Relaxed crystal structures

KPdCrF6 (C2), relaxed in r2SCAN+U:
{"group": "C2", "cell": {"a": 12.695, "b": 7.496, "c": 7.476, "beta": 125.99}, "sites": [["K", "4c", 0.1486, 0, 0.4225], ["Pd", "2a", 0, 0.6203, 0], ["Pd", "2b", 0, 0.618, 0.5], ["Cr", "4c", 0.2497, 0.8743, 0.0005], ["F", "4c", 0.1019, 0.8583, 0.701], ["F", "4c", 0.1074, 0.3881, 0.7017], ["F", "4c", 0.1075, 0.634, 0.3613], ["F", "4c", 0.1385, 0.8353, 0.0896], ["F", "4c", 0.1478, 0.4179, 0.1036], ["F", "4c", 0.2157, 0.1244, 0.9983]]}

KPdCrF6 (P-31c), relaxed in r2SCAN+U:
{"group": "P-31c", "cell": {"a": 5.479, "c": 11.197}, "sites": [["K", "2b", 0, 0, 0], ["Pd", "2c", "1/3", "2/3", 0.25], ["Cr", "2d", "2/3", "1/3", 0.25], ["F", "12i", 0.3836, 0.0367, 0.154]]}
